Relaxed structures from a DFT study of ScI2 adsorbed on Al/Sc-terminated Al3Sc(111)

They can include metastable forms and reference structures, such as a clean host or a free molecule. Learned potentials proposed many of the starting structures, and made any amorphous part.

A slab (Al48I2Sc17), relaxed in rev-vdW-DF2 with the first 32 atoms held:
67
Lattice="11.5808 0 0 -5.7904 10.0292 0 0 0 25" pbc="T T F"
Sc 0 0 6
Al 2.895 0 6
Sc 5.79 0 6
Al 8.686 0 6
Al -1.448 2.507 6
Al 1.448 2.507 6
Al 4.343 2.507 6
Al 7.238 2.507 6
Sc -2.895 5.015 6
Al 0 5.015 6
Sc 2.895 5.015 6
Al 5.79 5.015 6
Al -4.343 7.522 6
Al -1.448 7.522 6
Al 1.448 7.522 6
Al 4.343 7.522 6
Al 1.448 0.836 8.364
Al 4.343 0.836 8.364
Al 7.238 0.836 8.364
Al 10.133 0.836 8.364
Sc 0 3.343 8.364
Al 2.895 3.343 8.364
Sc 5.79 3.343 8.364
Al 8.686 3.343 8.364
Al -1.448 5.85 8.364
Al 1.448 5.85 8.364
Al 4.343 5.85 8.364
Al 7.238 5.85 8.364
Sc -2.895 8.358 8.364
Al 0 8.358 8.364
Sc 2.895 8.358 8.364
Al 5.79 8.358 8.364
Sc 2.892 1.673 10.709
Sc 8.68 1.678 10.717
Sc -0.009 6.688 10.717
Sc 5.801 6.68 10.683
Al 0.006 1.693 10.804
Al 5.777 1.712 10.776
Al -1.421 4.163 10.765
Al 1.432 4.163 10.804
Al 4.343 4.166 10.788
Al 7.204 4.157 10.767
Al -2.893 6.727 10.767
Al 2.888 6.688 10.751
Al -4.332 9.2 10.788
Al -1.49 9.185 10.777
Al 1.464 9.184 10.761
Al 4.338 9.199 10.751
Al 4.39 7.494 12.992
Sc 5.778 0.007 13.086
Al 8.631 0.03 13.124
Sc 8.678 5.019 13.057
Al 1.394 7.554 13.123
Al -1.435 2.558 13.191
Al -0.038 4.979 13.191
Al 5.813 4.976 13.178
Al -4.297 7.521 13.178
Al 1.435 2.514 13.261
Al 4.343 2.531 13.251
Al 7.206 2.526 13.263
Sc 2.887 5.071 13.252
Al -1.48 7.541 13.263
Al -2.916 10.017 13.251
Sc 5.737 10.008 13.252
Sc 3.157 8.206 15.327
I 2.832 5.576 16.241
I 5.275 9.799 16.242

A slab (Al48I2Sc17), relaxed in rev-vdW-DF2 with the first 32 atoms held:
67
Lattice="11.5808 0 0 -5.7904 10.0292 0 0 0 25" pbc="T T F"
Sc 0 0 6
Al 2.895 0 6
Sc 5.79 0 6
Al 8.686 0 6
Al -1.448 2.507 6
Al 1.448 2.507 6
Al 4.343 2.507 6
Al 7.238 2.507 6
Sc -2.895 5.015 6
Al 0 5.015 6
Sc 2.895 5.015 6
Al 5.79 5.015 6
Al -4.343 7.522 6
Al -1.448 7.522 6
Al 1.448 7.522 6
Al 4.343 7.522 6
Al 1.448 0.836 8.364
Al 4.343 0.836 8.364
Al 7.238 0.836 8.364
Al 10.133 0.836 8.364
Sc 0 3.343 8.364
Al 2.895 3.343 8.364
Sc 5.79 3.343 8.364
Al 8.686 3.343 8.364
Al -1.448 5.85 8.364
Al 1.448 5.85 8.364
Al 4.343 5.85 8.364
Al 7.238 5.85 8.364
Sc -2.895 8.358 8.364
Al 0 8.358 8.364
Sc 2.895 8.358 8.364
Al 5.79 8.358 8.364
Sc 2.896 1.671 10.696
Sc 8.678 1.667 10.697
Sc 0 6.695 10.697
Sc 5.787 6.688 10.693
Al -0.017 1.671 10.771
Al 5.8 1.694 10.771
Al -1.421 4.163 10.761
Al 1.44 4.194 10.771
Al 4.348 4.182 10.785
Al 7.201 4.159 10.765
Al -2.896 6.728 10.765
Al 2.895 6.703 10.825
Al -4.343 9.187 10.785
Al -1.463 9.174 10.771
Al 1.472 9.18 10.79
Al 4.328 9.185 10.825
Al 1.308 2.588 13.002
Sc 8.682 5.017 13.048
Sc 5.789 0.001 13.11
Al 4.468 2.527 13.111
Al -2.849 9.911 13.111
Al 10.101 2.546 13.199
Al -0.05 5.023 13.199
Al 5.818 5.002 13.191
Al -4.318 7.504 13.191
Al 4.333 7.528 13.25
Sc 0.053 0.03 13.265
Al 7.254 2.512 13.257
Sc 2.896 4.954 13.265
Al -1.444 7.505 13.257
Al 1.472 7.536 13.251
Al 2.896 10.001 13.252
Sc 2.673 1.8 15.243
I 0.569 0.229 16.228
I 2.981 4.407 16.228

A slab (Al48I2Sc17), relaxed in rev-vdW-DF2 with the first 32 atoms held:
67
Lattice="11.5808 0 0 -5.7904 10.0292 0 0 0 25" pbc="T T F"
Sc 0 0 6
Al 2.895 0 6
Sc 5.79 0 6
Al 8.686 0 6
Al -1.448 2.507 6
Al 1.448 2.507 6
Al 4.343 2.507 6
Al 7.238 2.507 6
Sc -2.895 5.015 6
Al 0 5.015 6
Sc 2.895 5.015 6
Al 5.79 5.015 6
Al -4.343 7.522 6
Al -1.448 7.522 6
Al 1.448 7.522 6
Al 4.343 7.522 6
Al 1.448 0.836 8.364
Al 4.343 0.836 8.364
Al 7.238 0.836 8.364
Al 10.133 0.836 8.364
Sc 0 3.343 8.364
Al 2.895 3.343 8.364
Sc 5.79 3.343 8.364
Al 8.686 3.343 8.364
Al -1.448 5.85 8.364
Al 1.448 5.85 8.364
Al 4.343 5.85 8.364
Al 7.238 5.85 8.364
Sc -2.895 8.358 8.364
Al 0 8.358 8.364
Sc 2.895 8.358 8.364
Al 5.79 8.358 8.364
Sc 2.906 1.666 10.683
Sc 8.677 1.673 10.718
Sc -0.005 6.693 10.718
Sc 5.787 6.689 10.71
Al -0.007 1.673 10.75
Al 5.792 1.712 10.767
Al -1.432 4.169 10.761
Al 1.443 4.184 10.75
Al 4.353 4.186 10.788
Al 7.196 4.17 10.777
Al -2.908 6.727 10.777
Al 2.901 6.707 10.804
Al -4.342 9.181 10.788
Al -1.482 9.172 10.768
Al 1.474 9.178 10.765
Al 4.327 9.178 10.803
Al 1.496 2.478 12.993
Sc 5.783 0.004 13.058
Al 10.08 2.54 13.123
Al -0.056 5.042 13.122
Sc 8.672 5.022 13.087
Sc -0.01 0.056 13.249
Al 4.387 2.507 13.179
Al 1.46 7.574 13.19
Al -2.875 9.992 13.182
Al 2.858 9.993 13.192
Al 7.205 2.526 13.264
Sc 2.841 4.994 13.25
Al 5.767 5.002 13.252
Al -4.343 7.548 13.251
Al -1.481 7.541 13.264
Al 4.33 7.53 13.26
Sc 0.264 3.187 15.328
I -0.094 0.563 16.243
I 2.363 4.804 16.242

A slab (Al48I2Sc17), relaxed in rev-vdW-DF2 with the first 32 atoms held:
67
Lattice="11.5808 0 0 -5.7904 10.0292 0 0 0 25" pbc="T T F"
Sc 0 0 6
Al 2.895 0 6
Sc 5.79 0 6
Al 8.686 0 6
Al -1.448 2.507 6
Al 1.448 2.507 6
Al 4.343 2.507 6
Al 7.238 2.507 6
Sc -2.895 5.015 6
Al 0 5.015 6
Sc 2.895 5.015 6
Al 5.79 5.015 6
Al -4.343 7.522 6
Al -1.448 7.522 6
Al 1.448 7.522 6
Al 4.343 7.522 6
Al 1.448 0.836 8.364
Al 4.343 0.836 8.364
Al 7.238 0.836 8.364
Al 10.133 0.836 8.364
Sc 0 3.343 8.364
Al 2.895 3.343 8.364
Sc 5.79 3.343 8.364
Al 8.686 3.343 8.364
Al -1.448 5.85 8.364
Al 1.448 5.85 8.364
Al 4.343 5.85 8.364
Al 7.238 5.85 8.364
Sc -2.895 8.358 8.364
Al 0 8.358 8.364
Sc 2.895 8.358 8.364
Al 5.79 8.358 8.364
Sc 2.894 1.674 10.691
Sc 8.68 1.682 10.699
Sc -0.006 6.685 10.696
Sc 5.791 6.685 10.696
Al -0.003 1.715 10.765
Al 5.784 1.689 10.825
Al -1.437 4.162 10.769
Al 1.442 4.17 10.787
Al 4.348 4.175 10.82
Al 7.201 4.165 10.797
Al -2.909 6.712 10.771
Al 2.907 6.683 10.771
Al -4.316 9.176 10.759
Al -1.463 9.195 10.786
Al 1.446 9.211 10.769
Al 4.304 9.175 10.768
Sc -0.001 0.001 13.045
Al 1.58 7.603 12.996
Al -0.055 4.9 13.117
Sc 8.682 5.015 13.104
Al -1.573 7.536 13.117
Al 8.721 0.01 13.202
Al 1.425 2.473 13.201
Al 4.354 2.526 13.234
Al 7.225 7.536 13.243
Al 4.378 7.553 13.213
Al -2.942 10.018 13.184
Al 7.215 2.514 13.263
Al 10.131 2.503 13.256
Sc 2.836 5.046 13.274
Al 5.776 4.99 13.253
Sc -0.004 9.969 13.27
Sc 0.234 6.822 15.246
I 2.345 5.261 16.236
I -0.038 9.436 16.229
